Relaxed structures from a DFT study of a Ge dangling bond (backed by three Ge) near the interface of GeO2 on Ge(001)

They can include metastable forms and reference structures, such as a clean host or a free molecule. Learned potentials proposed many of the starting structures, and made any amorphous part.

A reaction's end (FGe124H6O63, net moment 1 μB), relaxed in HSE06:
194
Lattice="11.3532 0 0 0 11.3532 0 0.4811 -0.3806 28.5721" pbc="T T T"
O 4.984 4.843 0.146
H 4.304 9.313 0.073
O 5.798 0.541 0.573
O 8.56 8.238 0.816
O 3.134 2.828 0.86
H 11.143 5.433 1.038
Ge 7.19 1.353 1.326
Ge 2.012 7.427 1.291
Ge 9.746 9.476 1.326
Ge 1.95 1.648 1.468
Ge 4.255 4.027 1.533
Ge 10.169 4.366 1.538
Ge 3.835 9.171 1.504
Ge 7.433 7.115 1.662
Ge 0.173 8.389 2.662
Ge 3.025 11.176 2.732
Ge 8.582 11.186 2.666
Ge 0.153 2.748 2.766
Ge 5.889 2.776 2.837
Ge 2.918 5.634 2.761
Ge 5.712 8.352 2.864
Ge 8.717 5.594 3.031
Ge 10.043 1.263 4.098
Ge 4.462 1.254 4.173
Ge 1.522 4.197 4.202
Ge 1.491 9.873 4.159
Ge 7.16 9.857 4.179
Ge 7.231 4.165 4.317
Ge 4.369 6.909 4.284
Ge 10.191 7.045 4.272
Ge 2.992 2.726 5.539
Ge 8.678 2.689 5.604
Ge 2.932 8.422 5.584
Ge 8.649 8.456 5.572
Ge 11.434 11.253 5.596
Ge 5.785 5.543 5.713
Ge 0.172 5.582 5.691
Ge 5.827 11.251 5.667
Ge 1.538 1.334 6.97
Ge 10.068 4.139 7.034
Ge 7.241 7.027 7.011
Ge 4.369 9.822 7.021
Ge 10.034 9.847 7.048
Ge 7.254 1.311 7.061
Ge 4.363 4.104 7.068
Ge 1.577 7.006 7.076
Ge 2.944 -0.09 8.396
Ge 0.146 2.733 8.438
Ge 8.635 5.584 8.411
Ge 5.809 8.418 8.441
Ge 11.465 8.412 8.447
Ge 8.644 -0.098 8.494
Ge 5.811 2.712 8.461
Ge 2.977 5.566 8.483
Ge 4.351 1.306 9.846
Ge 7.224 4.178 9.833
Ge 1.555 9.836 9.829
Ge 10.089 1.324 9.879
Ge 1.537 4.147 9.888
Ge 4.415 6.991 9.879
Ge 10.038 6.984 9.858
Ge 7.202 9.836 9.892
Ge 8.665 2.796 11.237
Ge 5.736 -0.106 11.274
Ge 11.512 -0.125 11.265
Ge 2.966 2.724 11.297
Ge 5.806 5.546 11.288
Ge 11.456 5.575 11.278
Ge 2.983 8.44 11.256
Ge 8.627 8.401 11.29
Ge 7.16 1.408 12.563
Ge 1.549 7.015 12.638
Ge 1.571 1.263 12.71
Ge 4.363 4.163 12.728
Ge 10.059 4.17 12.733
Ge 7.2 6.973 12.703
Ge 10.096 9.815 12.675
Ge 4.34 9.853 12.757
Ge 8.589 -0.025 13.866
Ge 5.793 2.731 14.12
Ge 11.513 2.692 14.075
Ge 2.91 5.605 14.095
Ge 8.646 5.622 14.145
Ge 5.737 8.375 14.113
Ge 11.552 8.399 14.127
Ge 2.948 -0.104 14.262
Ge 7.297 9.85 15.274
Ge 10.005 1.254 15.37
Ge 1.575 4.097 15.498
Ge 7.183 4.205 15.518
Ge 4.493 1.264 15.641
Ge 10.155 6.968 15.562
Ge 4.228 7.062 15.588
Ge 1.524 9.796 15.725
Ge 9.15 8.959 16.555
Ge 8.837 2.901 16.733
Ge 10.859 10.792 16.73
Ge 3.305 3.028 16.908
Ge 11.287 5.238 16.893
Ge 5.587 5.514 16.853
Ge 6.019 11.127 16.861
O 9.972 4.115 17.271
Ge 2.926 8.416 17.271
O 4.409 4.318 17.407
O 6.288 6.444 18.195
O 8.392 8.854 18.163
O 8.227 2.257 18.314
H 0.501 5.574 18.253
O 10.778 0.179 18.36
H 6.718 2.014 18.442
O 2.509 2.522 18.406
Ge 4.703 9.738 18.39
O 2.058 7.404 18.524
F 5.782 1.913 18.669
O 10.643 7.493 19.298
O 3.923 11.034 19.29
Ge 9.185 8.42 19.649
O 5.509 8.756 19.627
O 1.087 9.698 19.587
Ge 0.929 7.97 19.746
O 7.109 4.252 19.776
Ge 6.343 7.234 19.757
Ge 8.407 3.087 19.87
Ge 11.107 10.783 19.894
O 9.994 3.732 20.033
Ge 2.79 2.993 20.059
O 4.087 4.141 20.13
O 7.954 7.487 20.426
O 9.738 9.852 20.494
O 1.399 3.853 20.648
Ge 5.66 4.462 20.754
Ge 4.066 0.219 20.925
O 11.644 0.645 20.987
O 5.642 6.191 20.991
O 3.056 1.618 21.083
O 8.102 1.944 21.145
Ge 11.161 3.841 21.325
O 5.705 0.594 21.404
O 1.187 7.576 21.426
O 3.53 10.269 21.941
Ge 6.636 1.885 22.099
O 10.896 5.376 22.061
O 5.912 3.474 22.165
O 10.821 2.689 22.575
O 5.682 8.431 22.6
Ge 11.36 1.038 22.662
Ge 0.4 6.715 22.74
Ge 4.436 9.52 23.215
O 10.174 -0.057 23.254
O 10.413 7.516 23.572
O 1.398 0.979 23.709
O 7.039 1.526 23.739
O 3.446 2.908 23.7
O 7.681 6.4 23.693
O 1.696 6.283 23.831
Ge 6.1 7.169 23.758
O 4.651 6.149 23.95
H 3.945 3.619 24.114
O 3.24 8.636 24.127
O 5.066 10.82 24.195
Ge 3.167 6.943 24.53
Ge 2.139 2.259 24.637
Ge 9.216 6.697 24.584
O 7.964 10.374 24.594
Ge 6.604 0.112 24.65
Ge 9.568 -0.292 24.881
O 0.98 3.527 24.916
O 10.036 5.236 25.094
O 6.03 8.206 25.174
O 10.463 9.766 25.606
H 9.555 0.982 25.701
Ge 11.217 4.304 25.986
O 8.716 7.598 26.008
O 2.804 1.554 26.084
O 6.465 0.663 26.302
O 3.048 6.675 26.254
Ge 7.086 7.992 26.525
O 1.681 10.233 26.478
O 10.353 3.015 26.803
Ge 11.534 9.463 26.916
O 0.479 7.756 26.955
Ge 2.664 0.161 27.101
O 0.816 5.12 27.212
O 6.389 6.597 27.292
Ge 1.729 6.617 27.427
O 4.208 10.777 27.447
O 6.892 9.435 27.486
Ge 5.945 10.925 27.547
O 8.087 4.33 27.689
Ge 9.34 3.222 28.226
O 10.82 9.92 28.448
O 1.792 0.623 28.539
Ge 6.928 5.407 28.452
O 8.613 1.652 28.564

A reaction's end (FGe124H6O63, net moment 1 μB), relaxed in HSE06:
194
Lattice="11.3532 0 0 0 11.3532 0 0.4811 -0.3806 28.5721" pbc="T T T"
O 4.985 4.852 0.14
H 4.307 9.292 0.071
O 5.791 0.55 0.587
O 8.567 8.233 0.817
O 3.145 2.826 0.854
H 11.142 5.426 1.03
Ge 7.196 1.352 1.327
Ge 2.013 7.425 1.302
Ge 9.752 9.469 1.332
Ge 1.953 1.648 1.45
Ge 4.263 4.028 1.526
Ge 10.171 4.361 1.54
Ge 3.839 9.163 1.504
Ge 7.438 7.109 1.66
Ge 0.177 8.385 2.669
Ge 3.027 11.173 2.717
Ge 8.587 11.181 2.664
Ge 0.161 2.742 2.76
Ge 5.897 2.777 2.833
Ge 2.924 5.628 2.76
Ge 5.717 8.346 2.862
Ge 8.723 5.59 3.032
Ge 10.052 1.256 4.094
Ge 4.467 1.249 4.159
Ge 1.531 4.189 4.197
Ge 1.5 9.87 4.155
Ge 7.166 9.85 4.176
Ge 7.24 4.158 4.318
Ge 4.377 6.901 4.282
Ge 10.197 7.038 4.273
Ge 3 2.716 5.531
Ge 8.688 2.68 5.602
Ge 2.939 8.414 5.58
Ge 8.655 8.449 5.569
Ge 11.442 11.245 5.593
Ge 5.792 5.534 5.712
Ge 0.179 5.573 5.686
Ge 5.829 11.247 5.657
Ge 1.548 1.325 6.962
Ge 10.079 4.131 7.029
Ge 7.251 7.016 7.005
Ge 4.378 9.813 7.013
Ge 10.041 9.837 7.043
Ge 7.26 1.299 7.054
Ge 4.372 4.09 7.063
Ge 1.584 6.995 7.072
Ge 2.954 -0.099 8.388
Ge 0.158 2.723 8.429
Ge 8.647 5.575 8.406
Ge 5.819 8.408 8.43
Ge 11.47 8.398 8.442
Ge 8.646 -0.114 8.486
Ge 5.823 2.702 8.458
Ge 2.984 5.55 8.476
Ge 4.368 1.288 9.84
Ge 7.238 4.17 9.829
Ge 1.562 9.826 9.814
Ge 10.09 1.317 9.859
Ge 1.55 4.128 9.885
Ge 4.427 6.977 9.862
Ge 10.047 6.972 9.86
Ge 7.212 9.814 9.89
Ge 11.508 -0.132 11.236
Ge 8.676 2.782 11.233
Ge 2.994 8.423 11.231
Ge 5.749 -0.129 11.271
Ge 2.99 2.708 11.293
Ge 5.822 5.543 11.278
Ge 11.463 5.551 11.271
Ge 8.633 8.381 11.301
Ge 7.173 1.386 12.556
Ge 1.566 6.997 12.608
Ge 1.567 1.247 12.677
Ge 4.398 4.15 12.718
Ge 10.068 4.152 12.736
Ge 7.209 6.945 12.725
Ge 4.35 9.818 12.742
Ge 10.103 9.818 12.661
Ge 8.613 -0.018 13.876
Ge 5.82 2.711 14.118
Ge 11.537 2.677 14.066
Ge 2.943 5.601 14.064
Ge 5.749 8.354 14.126
Ge 11.56 8.384 14.075
Ge 2.909 -0.152 14.206
Ge 8.64 5.569 14.171
Ge 7.315 9.842 15.271
Ge 10.044 1.255 15.382
Ge 4.402 1.263 15.545
Ge 1.598 4.116 15.461
Ge 10.167 6.975 15.504
Ge 7.232 4.109 15.582
Ge 4.253 7.005 15.607
Ge 1.524 9.739 15.697
Ge 9.164 8.937 16.543
Ge 10.88 10.754 16.698
Ge 8.943 2.872 16.831
Ge 11.341 5.298 16.838
Ge 5.848 11.055 16.751
Ge 3.29 3.023 16.886
Ge 5.617 5.429 16.857
O 10.003 4.221 17.195
Ge 2.912 8.362 17.275
O 4.46 4.226 17.47
F 6.747 0.867 17.693
O 6.369 6.393 18.148
H 0.582 5.642 18.183
O 8.434 8.75 18.151
O 10.859 0.105 18.332
O 8.725 2.208 18.441
O 2.512 2.441 18.362
Ge 4.651 9.687 18.399
O 2.082 7.376 18.566
O 4.002 11.073 19.272
O 10.685 7.433 19.366
O 6.767 3.881 19.557
O 5.488 8.689 19.596
Ge 6.357 7.183 19.707
Ge 9.209 8.351 19.655
O 1.124 9.668 19.656
Ge 0.965 7.94 19.803
H 7.322 10.784 19.803
Ge 8.292 3.056 19.876
Ge 11.113 10.738 19.887
Ge 2.611 2.941 20.028
O 3.863 4.129 20.239
O 9.618 4.102 20.292
O 1.115 3.727 20.423
O 7.948 7.442 20.419
O 9.751 9.797 20.48
Ge 5.511 4.389 20.685
Ge 4.005 0.233 20.927
O 5.627 6.113 20.888
O 11.572 0.642 20.96
O 2.894 1.56 21.046
O 8.054 1.95 21.202
Ge 10.994 3.885 21.333
O 5.609 0.723 21.39
O 1.258 7.547 21.477
O 3.547 10.232 21.91
Ge 6.584 1.948 22.139
O 5.875 3.545 22.168
O 10.999 5.356 22.214
O 10.729 2.676 22.548
Ge 11.303 1.041 22.632
O 5.705 8.404 22.595
Ge 0.471 6.73 22.817
O 10.149 -0.076 23.248
Ge 4.463 9.508 23.196
O 3.41 2.881 23.639
O 10.476 7.542 23.631
O 1.345 0.98 23.676
O 7.732 6.43 23.718
O 6.975 1.579 23.779
Ge 6.146 7.182 23.79
O 1.753 6.297 23.919
H 3.921 3.59 24.039
O 4.704 6.16 24.005
O 3.28 8.646 24.141
O 5.076 10.83 24.152
Ge 2.116 2.241 24.603
Ge 9.261 6.722 24.62
Ge 3.229 6.964 24.591
O 7.955 10.411 24.613
Ge 6.588 0.137 24.665
Ge 9.567 -0.272 24.886
O 0.973 3.516 24.906
O 10.046 5.252 25.15
O 6.073 8.245 25.184
O 10.453 9.787 25.625
H 9.576 1.013 25.689
O 2.812 1.522 26.031
Ge 11.242 4.304 26
O 8.746 7.624 26.04
O 6.433 0.669 26.319
O 3.103 6.73 26.318
Ge 7.113 8.011 26.546
O 1.687 10.216 26.48
O 10.378 3.017 26.821
Ge 11.535 9.456 26.919
O 0.483 7.747 26.951
Ge 2.663 0.157 27.084
O 0.874 5.111 27.206
O 6.411 6.602 27.283
Ge 1.746 6.628 27.443
O 6.901 9.446 27.515
O 4.2 10.771 27.462
Ge 5.936 10.925 27.565
O 8.088 4.319 27.688
Ge 9.345 3.216 28.229
Ge 6.936 5.406 28.445
O 1.79 0.653 28.51
O 10.84 9.911 28.459
O 8.618 1.643 28.559
